Relaxed surfaces of Bi4TeI (P-3m1)

Miller indices refer to the conventional cell with roughly a = 4.5 Å, c = 25.7 Å. A slab's termination, or an adsorbate's site, needn't be the most stable one. Unless it was free, the lattice is the bulk crystal's, which may come from another functional.

A (11-20) slab (64 Bi, 16 I and 16 Te atoms), relaxed in r2SCAN+rVV10:
96
Lattice="7.6742 0 0 0 26.2913 0 0 0 29.9674" pbc="T T F"
Bi 6.434 0.87 6.72
Bi 1.24 25.421 6.72
I 5.874 6.512 6.84
I 1.8 19.779 6.84
Bi 0.342 3.679 6.982
Bi 7.332 22.612 6.982
Te 3.214 3.032 7.111
Te 4.46 23.259 7.111
Bi 1.486 11.707 7.688
Bi 6.188 14.585 7.688
Bi 3.933 10.189 8.629
Bi 3.741 16.102 8.629
Bi 4.461 4.965 9.031
Bi 3.213 21.326 9.031
I 1.98 6.87 9.056
I 5.694 19.422 9.056
Bi 2.414 0.581 9.225
Bi 5.26 25.71 9.225
Te 7.119 3.28 9.687
Bi 5.445 12.507 9.746
Bi 2.229 13.784 9.746
Te 0.555 23.011 9.687
Bi 7.497 10.295 9.756
Bi 0.177 15.996 9.756
I 5.952 7.072 11.459
I 1.722 19.219 11.459
Te 3.401 3.402 11.615
Bi 0.892 5.138 11.552
Bi 6.782 21.153 11.552
Te 4.274 22.89 11.615
Bi 3.474 9.719 11.667
Bi 4.201 16.572 11.667
Bi 6.389 0.785 11.754
Bi 1.285 25.507 11.754
Bi 1.183 11.596 12.121
Bi 6.491 14.696 12.121
Bi 4.862 11.631 13.657
Bi 2.812 14.66 13.657
Bi 4.731 5.06 13.767
Bi 2.943 21.231 13.767
Bi 2.584 0.842 13.92
Te 7.351 3.478 13.856
I 2.192 7.109 13.916
I 5.482 19.182 13.916
Te 0.323 22.814 13.856
Bi 5.09 25.45 13.92
Bi 7.344 9.953 14.142
Bi 0.33 16.338 14.142
Bi 3.507 9.953 15.825
Bi 4.168 16.338 15.825
Bi 6.421 0.842 16.048
Bi 1.253 25.45 16.048
Te 3.514 3.478 16.111
I 6.029 7.109 16.051
I 1.645 19.182 16.051
Te 4.16 22.814 16.111
Bi 0.894 5.06 16.2
Bi 6.78 21.231 16.2
Bi 1.025 11.631 16.31
Bi 6.649 14.66 16.31
Bi 5.02 11.596 17.846
Bi 2.654 14.696 17.846
Bi 2.552 0.785 18.213
Bi 5.122 25.507 18.213
Bi 7.311 9.719 18.3
Bi 0.364 16.572 18.3
Te 7.238 3.402 18.353
Bi 4.729 5.138 18.415
Bi 2.945 21.153 18.415
Te 0.436 22.89 18.353
I 2.115 7.072 18.508
I 5.559 19.219 18.508
Bi 3.66 10.295 20.211
Bi 1.608 12.507 20.221
Bi 6.066 13.784 20.221
Bi 4.014 15.996 20.211
Te 3.282 3.28 20.28
Te 4.392 23.011 20.28
Bi 6.251 0.581 20.742
Bi 1.423 25.71 20.742
Bi 0.624 4.965 20.936
I 5.817 6.87 20.912
I 1.857 19.422 20.912
Bi 7.05 21.326 20.936
Bi 0.096 10.189 21.338
Bi 7.578 16.102 21.338
Bi 5.323 11.707 22.28
Bi 2.351 14.585 22.28
Te 7.051 3.032 22.856
Te 0.623 23.259 22.856
Bi 4.18 3.679 22.985
Bi 3.495 22.612 22.985
I 2.037 6.512 23.127
I 5.638 19.779 23.127
Bi 2.597 0.87 23.247
Bi 5.077 25.421 23.247

A (21-32) slab (64 Bi, 16 I and 16 Te atoms), relaxed in r2SCAN+rVV10 with the first 36 atoms held:
96
Lattice="11.7225 0 0 -3.3493 26.4508 0 0 0 26.3263" pbc="T T F"
Bi 8.373 11.359 11.099
Bi 0.837 25.05 11.151
Te 3.349 22.328 11.337
Bi -0.837 9.668 11.399
I 1.675 6.667 11.555
Bi 5.861 20.617 11.635
Bi 4.187 4.562 11.809
I 8.373 18.512 11.889
Bi -0.837 15.51 12.044
Te 6.699 2.85 12.106
Bi 9.211 0.128 12.292
Bi 1.675 13.82 12.344
Bi 4.187 11.2 12.541
Bi 8.373 24.891 12.592
Bi 6.699 9.509 12.841
Te -0.837 22.169 12.779
I 9.211 6.508 12.996
Bi 1.675 20.458 13.076
Bi 0 4.403 13.25
I 4.187 18.352 13.33
Te 2.512 2.691 13.548
Bi 6.699 15.351 13.485
Bi 1.675 26.42 13.734
Bi 9.211 13.661 13.785
Bi 0 11.041 13.983
Bi 4.187 24.732 14.034
Te 6.699 22.01 14.22
Bi 2.512 9.35 14.282
I 5.024 6.349 14.438
Bi -2.512 20.299 14.518
Bi 7.536 4.244 14.692
I 0 18.193 14.772
Bi 2.512 15.192 14.927
Te 10.048 2.532 14.989
Bi 5.024 13.502 15.227
Bi -2.512 26.261 15.175
I 2.44 7.105 7.396
Bi -0.758 15.425 7.383
Te 7.342 3.27 7.709
Bi 1.722 13.835 7.756
Bi 4.876 11.648 7.947
Bi 10.094 0.757 8.253
Bi 5.098 5.043 8.342
Bi 7.546 10.306 8.377
I 10.093 6.914 8.636
Te 0.234 22.421 8.65
Bi -2.841 25.121 8.604
I -0.207 17.861 8.913
Bi 0.817 5.081 9.007
I 4.865 18.709 9.215
Te 3.152 3.089 9.377
I 6.407 7.867 9.491
Bi 5.789 0.626 9.6
Bi 9.58 14.065 9.744
Bi 4.841 25.34 9.711
Bi 1.958 20.274 9.76
Te 7.487 22.596 9.752
Bi 3.297 9.906 9.879
Bi 0.895 11.736 10.015
Bi 2.925 15.429 9.991
Bi 8.193 4.609 10.065
Bi -1.743 21.046 10.169
Bi 5.204 13.466 10.335
Bi 7.11 15.734 10.295
Te 10.771 2.841 10.371
Bi 1.671 0.26 10.86
Bi 0.004 24.6 15.466
Bi 6.287 9.126 16.031
Bi 8.193 11.394 15.991
Te 2.626 22.019 15.955
Bi 3.418 3.815 16.157
Bi 10.472 9.431 16.335
Bi 0.78 13.124 16.311
Bi 5.204 20.251 16.262
Bi -1.622 14.954 16.447
Te 5.91 2.264 16.574
Bi -0.283 4.586 16.566
Bi 3.817 10.795 16.582
Bi 5.207 25.971 16.615
Bi 7.608 24.234 16.726
I 6.99 16.993 16.835
Te -1.478 21.772 16.949
I 8.532 6.152 17.111
Bi 0.858 19.78 17.32
I 1.881 6.999 17.413
Te 1.441 2.439 17.676
I 3.305 17.946 17.691
Bi 1.167 26.19 17.722
Bi 5.852 14.555 17.95
Bi 8.3 19.818 17.984
Bi 3.303 24.103 18.073
Bi 8.521 13.212 18.38
Bi -0.048 11.026 18.57
Te 6.055 21.59 18.618
Bi 2.432 9.436 18.943
I -0.765 17.756 18.93

A (21-32) slab (64 Bi, 16 I and 16 Te atoms), relaxed in r2SCAN+rVV10 with the first 36 atoms held:
96
Lattice="11.7225 0 0 -3.3493 26.4508 0 0 0 26.3263" pbc="T T F"
Bi 8.373 11.359 11.099
Bi 0.837 25.05 11.151
Te 3.349 22.328 11.337
Bi -0.837 9.668 11.399
I 1.675 6.667 11.555
Bi 5.861 20.617 11.635
Bi 4.187 4.562 11.809
I 8.373 18.512 11.889
Bi -0.837 15.51 12.044
Te 6.699 2.85 12.106
Bi 9.211 0.128 12.292
Bi 1.675 13.82 12.344
Bi 4.187 11.2 12.541
Bi 8.373 24.891 12.592
Bi 6.699 9.509 12.841
Te -0.837 22.169 12.779
I 9.211 6.508 12.996
Bi 1.675 20.458 13.076
Bi 0 4.403 13.25
I 4.187 18.352 13.33
Te 2.512 2.691 13.548
Bi 6.699 15.351 13.485
Bi 1.675 26.42 13.734
Bi 9.211 13.661 13.785
Bi 0 11.041 13.983
Bi 4.187 24.732 14.034
Te 6.699 22.01 14.22
Bi 2.512 9.35 14.282
I 5.024 6.349 14.438
Bi -2.512 20.299 14.518
Bi 7.536 4.244 14.692
I 0 18.193 14.772
Bi 2.512 15.192 14.927
Te 10.048 2.532 14.989
Bi 5.024 13.502 15.227
Bi -2.512 26.261 15.175
I 2.458 7.125 7.428
Bi -0.751 15.425 7.386
Te 7.324 3.315 7.705
Bi 1.712 13.809 7.78
Bi 4.875 11.625 7.948
Bi 10.091 0.796 8.263
Bi 5.044 5.07 8.351
Bi 7.546 10.286 8.388
I 10.092 6.898 8.647
Te 0.223 22.412 8.648
Bi -2.835 25.166 8.608
Bi 0.765 4.924 8.784
I -0.22 17.866 8.898
I 4.912 18.736 9.233
Te 3.135 3.079 9.368
I 6.406 7.847 9.514
Bi 9.589 14.047 9.745
Bi 4.856 25.352 9.726
Bi 5.832 0.718 9.764
Bi 1.953 20.284 9.774
Te 7.487 22.617 9.802
Bi 3.304 9.874 9.888
Bi 8.23 4.635 10.047
Bi 0.915 11.722 10.035
Bi 2.932 15.423 10.002
Bi -1.756 21.046 10.184
Bi 5.209 13.452 10.33
Bi 7.118 15.719 10.297
Te 10.773 2.849 10.364
Bi 1.675 0.277 10.873
Bi 0 24.583 15.453
Bi 6.279 9.141 16.029
Bi 8.188 11.408 15.997
Te 2.624 22.011 15.962
Bi 3.431 3.814 16.142
Bi 10.465 9.438 16.324
Bi 0.759 13.139 16.291
Bi 5.167 20.225 16.28
Bi -1.629 14.987 16.438
Te 5.91 2.243 16.524
Bi -0.278 4.577 16.552
Bi 3.808 10.813 16.581
Bi 7.565 24.142 16.562
Bi 5.192 25.96 16.6
I 6.992 17.014 16.812
Te -1.46 21.782 16.958
I 8.486 6.124 17.093
I 1.895 6.995 17.428
Bi 0.909 19.936 17.542
Te 1.452 2.449 17.679
I 3.305 17.962 17.679
Bi 1.161 26.146 17.719
Bi 5.851 14.575 17.938
Bi 8.353 19.791 17.975
Bi 3.306 24.065 18.063
Bi 8.522 13.236 18.378
Bi -0.038 11.051 18.547
Te 6.073 21.545 18.622
Bi 2.425 9.435 18.94
I -0.784 17.736 18.898

A (21-32) slab (96 Bi, 24 I and 24 Te atoms), relaxed in r2SCAN+rVV10 with the first 36 atoms held:
144
Lattice="11.7225 0 0 -3.3493 26.4508 0 0 0 32.0924" pbc="T T F"
Bi 0 11.041 13.983
Bi 4.187 24.732 14.034
Te 6.699 22.01 14.22
Bi 2.512 9.35 14.282
I 5.024 6.349 14.438
Bi -2.512 20.299 14.518
Bi 7.536 4.244 14.692
I 0 18.193 14.772
Bi 2.512 15.192 14.927
Te 10.048 2.532 14.989
Bi 5.024 13.502 15.227
Bi -2.512 26.261 15.175
Bi 7.536 10.882 15.424
Bi 0 24.573 15.476
Bi 10.048 9.191 15.724
Te 2.512 21.851 15.662
I 0.837 6.19 15.879
Bi 5.024 20.14 15.959
Bi 3.349 4.085 16.133
I 7.536 18.034 16.213
Te 5.861 2.373 16.431
Bi -1.675 15.033 16.368
Bi 5.024 26.102 16.617
Bi 0.837 13.343 16.668
Bi 3.349 10.723 16.866
Bi 7.536 24.414 16.917
Te -1.675 21.692 17.103
Bi 5.861 9.032 17.165
I 8.373 6.031 17.321
Bi 0.837 19.981 17.401
Bi 10.885 3.926 17.575
I 3.349 17.875 17.655
Bi 5.861 14.874 17.81
Te 1.675 2.214 17.872
Bi 8.373 13.184 18.11
Bi 0.837 25.943 18.058
I 2.561 7.192 7.415
Bi -0.763 15.583 7.612
Te 7.541 3.312 7.817
Bi 1.648 13.825 7.909
Bi 4.916 11.724 8.02
Bi 5.216 5.011 8.279
Bi 10.219 0.745 8.362
I 10.156 6.899 8.588
Bi 7.595 10.393 8.553
Te 0.123 22.68 8.613
Bi -2.707 25.195 8.622
I 5.006 18.853 9.133
Te 3.202 3.055 9.232
Bi 0.971 5.307 9.163
I 0.065 17.891 9.204
Bi 2.109 20.661 9.439
I 6.455 7.889 9.519
Bi 5.847 0.59 9.57
Te 7.543 22.629 9.727
Bi 4.95 25.336 9.725
Bi 9.509 14.037 9.797
Bi 3.321 9.968 9.936
Bi 0.893 11.73 10.087
Bi 8.432 4.591 10.235
Bi 2.902 15.411 10.168
Bi -1.697 21.115 10.16
Bi 7.068 15.767 10.347
Bi 5.199 13.468 10.461
Te 10.968 3.008 10.605
Bi 1.731 0.219 10.999
Bi 0.94 25.068 11.214
Bi 4.526 4.55 11.404
Bi -0.947 9.636 11.397
Bi 8.272 11.32 11.372
Te 3.483 22.444 11.369
Bi 5.934 20.658 11.509
I 1.789 6.801 11.638
Te 6.752 2.68 11.983
I 8.448 18.605 11.958
Bi -0.965 15.515 12.118
Bi 9.271 0.1 12.357
Bi 1.5 13.816 12.402
Bi 4.237 11.187 12.676
Bi 1.664 20.435 12.663
Bi 8.363 24.797 12.66
Te -0.807 22.213 12.816
I 9.232 6.55 12.996
Bi 6.621 9.348 12.976
I 4.137 18.327 13.182
Bi 0.049 4.329 13.317
Bi 6.771 15.529 13.5
Te 2.536 2.744 13.593
Bi 5.054 0.016 13.834
Bi 9.121 13.671 13.856
Bi -0.748 10.553 18.237
Bi 3.319 24.208 18.258
Te 5.837 21.48 18.5
Bi 1.603 8.695 18.593
Bi 8.325 19.895 18.775
I 4.236 5.897 18.911
Bi 1.752 14.876 19.116
I -0.859 17.674 19.097
Te 9.18 2.012 19.276
Bi 6.709 3.79 19.43
Bi 4.136 13.038 19.416
Bi 8.384 25.878 19.432
Bi 6.873 10.409 19.691
Bi -0.898 24.125 19.736
Bi 9.338 8.71 19.975
I -0.074 5.62 20.134
Te 1.622 21.544 20.109
I 6.584 17.423 20.454
Bi 2.439 3.566 20.583
Te 4.89 1.78 20.724
Bi 0.101 12.904 20.721
Bi 9.32 14.588 20.695
Bi 3.847 19.674 20.688
Bi 4.084 25.607 20.878
Bi 6.642 24.005 21.094
Te -2.595 21.217 21.488
Bi 3.174 10.756 21.631
Bi 1.306 8.457 21.745
Bi 10.07 3.11 21.933
Bi 5.471 8.813 21.924
Bi -0.059 19.633 21.857
Bi 7.48 12.494 22.006
Bi 5.052 14.256 22.156
Bi -1.136 10.187 22.296
Te 0.83 1.596 22.365
Bi 0.074 25.34 22.368
Bi 2.526 23.634 22.522
I 1.918 16.335 22.573
Bi 6.264 3.563 22.653
I 8.308 6.333 22.889
Bi 7.402 18.917 22.929
Te 5.171 21.169 22.86
I 3.367 5.372 22.959
Te 8.25 1.544 23.479
Bi 0.778 13.831 23.539
I -1.783 17.325 23.504
Bi 7.731 25.48 23.471
Bi -1.846 23.48 23.73
Bi 3.158 19.214 23.814
Bi 3.458 12.501 24.072
Bi 6.725 10.399 24.183
Te 0.832 20.913 24.276
Bi 9.136 8.641 24.48
I 5.813 17.032 24.677

A (12-32) slab (64 Bi, 16 I and 16 Te atoms), relaxed in r2SCAN+rVV10 with the first 36 atoms held:
96
Lattice="11.7225 0 0 3.3493 26.4508 0 0 0 26.6368" pbc="T T F"
Te 3.349 3.804 11.492
Bi 8.373 12.207 11.538
Bi 13.397 21.518 11.483
Bi 4.187 25.898 11.487
I 5.861 7.568 11.563
Bi 10.885 16.465 11.555
Bi 10.885 10.622 12.199
Bi 13.397 14.88 12.216
I 4.187 19.519 12.19
Bi 5.861 1.188 12.267
Bi 8.373 5.569 12.27
Te 6.699 23.283 12.262
Te 10.885 3.963 12.934
Bi 9.211 21.677 12.925
Bi 11.722 26.058 12.928
I 1.675 7.727 13.005
Bi 4.187 12.366 12.98
Bi 6.699 16.624 12.996
Bi 6.699 10.781 13.641
I 11.722 19.678 13.632
Bi 1.675 1.348 13.709
Bi 4.187 5.728 13.712
Bi 9.211 15.039 13.657
Te 14.234 23.442 13.703
Te 6.699 4.122 14.375
I 9.211 7.886 14.446
Bi 11.722 12.525 14.421
Bi 2.512 16.783 14.438
Bi 5.024 21.836 14.367
Bi 7.536 26.217 14.37
Bi 2.512 10.94 15.082
Bi 5.024 15.198 15.099
I 7.536 19.837 15.073
Te 10.048 23.601 15.145
Bi 9.211 1.507 15.15
Bi 11.722 5.887 15.153
I 6.57 6.994 7.372
Bi 11.932 15.808 7.58
Bi 1.986 13.422 7.836
Bi 6.573 0.477 7.887
Te 7.63 22.869 8.206
Bi 7.434 15.74 8.544
Te 11.452 3.6 8.71
I 2.547 7.169 8.735
Bi 12.38 25.378 8.768
Bi 8.893 5.018 9.014
Bi 5.336 12.161 8.987
Bi 4.938 5.169 9.242
Bi 2.672 15.909 9.439
I 12.352 19.333 9.413
Te 3.331 22.917 9.429
Bi 10.014 14.453 9.485
Te 6.982 2.852 9.561
Bi 9.638 21.234 9.608
Bi 2.488 1.319 9.713
Bi 7.243 10.017 9.825
I 7.8 18.362 9.797
Bi 5.795 21.538 10.009
Bi 8.13 25.82 10.102
I 10.183 7.744 10.369
Bi 12.791 12.242 10.531
Bi 0.814 5.38 10.729
Bi 3.532 10.479 10.722
Bi 5.552 14.815 10.712
Bi 10.01 0.99 10.772
Te 11.105 23.504 10.804
Te 2.292 3.901 15.833
Bi 7.845 12.59 15.925
Bi 9.865 16.926 15.915
Bi 12.583 22.025 15.908
Bi 3.387 26.415 15.865
Bi 12.328 15.163 16.106
I 3.214 19.661 16.268
Bi 5.267 1.585 16.535
Bi 7.602 5.867 16.628
I 5.597 9.043 16.84
Bi 6.154 17.388 16.812
Bi 10.909 26.086 16.924
Bi 3.759 6.171 17.028
Te 6.416 24.553 17.076
Te 10.066 4.488 17.208
I 1.045 8.072 17.224
Bi 10.725 11.496 17.198
Bi 3.383 12.952 17.152
Bi 8.459 22.236 17.395
Bi 4.504 22.387 17.623
Bi 8.061 15.244 17.65
Bi 1.017 2.027 17.869
I 10.85 20.236 17.902
Te 13.668 23.805 17.927
Bi 5.963 11.665 18.093
Te 5.767 4.536 18.431
Bi 3.475 0.477 18.75
Bi 11.411 13.983 18.801
Bi 13.188 11.597 19.057
I 6.827 20.411 19.265

A (12-32) slab (96 Bi, 24 I and 24 Te atoms), relaxed in r2SCAN+rVV10 with the first 36 atoms held:
144
Lattice="11.7225 0 0 3.3493 26.4508 0 0 0 32.403" pbc="T T F"
Te 6.699 4.122 14.375
I 9.211 7.886 14.446
Bi 11.722 12.525 14.421
Bi 2.512 16.783 14.438
Bi 5.024 21.836 14.367
Bi 7.536 26.217 14.37
Bi 2.512 10.94 15.082
Bi 5.024 15.198 15.099
I 7.536 19.837 15.073
Te 10.048 23.601 15.145
Bi 9.211 1.507 15.15
Bi 11.722 5.887 15.153
Te 2.512 4.281 15.817
Bi 12.56 21.995 15.808
Bi 3.349 26.376 15.811
I 5.024 8.045 15.888
Bi 7.536 12.684 15.863
Bi 10.048 16.942 15.879
Bi 10.048 11.099 16.524
Bi 12.56 15.357 16.54
I 3.349 19.996 16.515
Bi 5.024 1.666 16.592
Bi 7.536 6.046 16.595
Te 5.861 23.76 16.586
Bi 8.373 22.154 17.25
Bi 7.536 0.084 17.253
Te 10.048 4.441 17.258
I 12.56 8.204 17.33
Bi 3.349 12.843 17.304
Bi 5.861 17.101 17.321
Bi 0.837 1.825 18.033
Bi 3.349 6.205 18.036
Bi 5.861 11.258 17.965
Bi 8.373 15.516 17.982
I 10.885 20.155 17.957
Te 13.397 23.919 18.028
I 6.624 6.748 7.549
Bi 11.668 15.598 7.519
Bi 1.804 13.274 7.817
Bi 6.587 0.505 7.971
Te 7.58 22.96 8.111
Bi 7.222 15.69 8.513
Te 11.556 3.451 8.751
Bi 12.447 25.488 8.778
Bi 8.941 4.92 8.862
I 2.714 7.086 8.901
Bi 5.261 12.268 9.078
Bi 2.446 15.871 9.255
Bi 9.658 21.253 9.299
Te 3.379 22.945 9.334
I 12.459 19.275 9.424
Bi 2.461 0.968 9.488
Bi 7.498 10.301 9.529
Bi 9.764 14.397 9.546
I 7.71 18.381 9.558
Te 7.107 2.793 9.712
Bi 4.982 5.124 9.833
Bi 5.879 21.635 10.013
I 10.299 7.639 10.245
Bi 8.228 25.762 10.21
Bi 12.695 12.271 10.601
Bi 0.871 5.283 10.725
Te 11.091 23.399 10.745
Bi 3.455 10.588 10.842
Bi 5.376 14.907 10.765
Bi 10.029 0.991 10.857
I 6.231 8.264 11.264
Bi 13.517 21.484 11.322
Te 3.137 3.332 11.387
Bi 10.545 16.537 11.526
Bi 4.177 25.855 11.477
Bi 8.37 12.115 11.786
Bi 8.491 5.575 12.007
Bi 13.117 15.043 12.07
I 4.132 19.45 12.127
Bi 10.871 10.505 12.323
Te 6.743 23.348 12.308
Bi 5.933 1.172 12.4
Bi 9.214 21.641 12.546
Te 10.826 4.004 12.926
I 1.838 7.767 13.02
Bi 6.686 16.568 12.995
Bi 11.728 26.004 13.019
Bi 4.27 12.399 13.137
Bi 4.416 5.629 13.169
I 11.65 19.664 13.6
Bi 1.653 1.31 13.734
Bi 9.15 15.005 13.736
Te 14.251 23.419 13.738
Bi 6.642 10.654 13.836
Bi 13.454 17.387 18.567
Bi 3.371 0.28 18.669
Te 5.844 4.622 18.665
Bi 10.946 13.036 18.667
I 8.446 8.378 18.803
Bi 3.958 22.412 19.234
Bi 4.103 15.642 19.266
Bi 8.367 2.037 19.384
Bi 1.687 11.474 19.408
I 6.535 20.275 19.383
Te 9.27 24.037 19.477
Bi 10.882 6.4 19.857
Bi 10.813 0.419 20.003
Te 1.63 4.693 20.095
Bi 9.224 17.536 20.079
I 4.241 8.591 20.276
Bi 6.978 12.998 20.333
Bi 11.604 22.466 20.396
Bi 11.726 15.926 20.616
Bi 4.196 2.186 20.926
Bi 9.55 11.504 20.877
Te 5.236 24.709 21.016
Bi 6.579 6.557 21.081
I 13.865 19.777 21.139
Bi 6.717 0.6 21.546
Bi 2.997 13.134 21.638
Bi 4.918 17.453 21.561
Te 9.004 4.642 21.658
Bi 7.502 22.758 21.678
Bi 7.401 15.77 21.802
Bi 11.868 2.279 22.193
I 9.796 20.402 22.158
Bi 2.494 6.406 22.39
Bi 3.391 22.917 22.57
Te 12.989 25.248 22.691
I 12.386 9.66 22.845
Bi 2.563 0.623 22.915
Bi 10.332 13.644 22.857
Bi 12.597 17.741 22.873
I 7.636 8.766 22.979
Te 4.995 5.096 23.069
Bi 10.437 6.788 23.104
Bi 5.927 12.17 23.148
Bi 3.113 15.774 23.325
I 5.659 20.955 23.502
Bi 11.154 23.121 23.541
Bi 7.648 2.553 23.625
Te 8.54 24.59 23.652
Bi 12.874 12.351 23.89
Te 0.793 5.081 24.292
Bi 10.16 1.085 24.432
Bi 6.569 14.767 24.586
Bi 8.428 12.443 24.884
I 13.472 21.293 24.854
